Relaxed crystal structures

YB3O6 (C2), relaxed in PBEsol:
{"group": "C2", "cell": {"a": 6.227, "b": 5.925, "c": 6.676, "beta": 99.48}, "sites": [["Y", "2b", 0, 0.72, 0.5], ["B", "2a", 0, -0.102, 0], ["B", "4c", 0.7232, 0.0792, 0.1947], ["O", "4c", 0.8211, 0.0382, 0.0346], ["O", "4c", 0.5708, 0.255, 0.1811], ["O", "4c", 0.7487, 0.9754, 0.3832]]}

YB3O6 (P-6m2), relaxed in r2SCAN:
{"group": "P-6m2", "cell": {"a": 7.507, "c": 3.246}, "sites": [["Y", "1b", 0, 0, 0.5], ["B", "3j", 0.2264, 0.7736, 0], ["O", "3j", 0.1226, 0.8774, 0], ["O", "3j", 0.439, 0.561, 0]]}
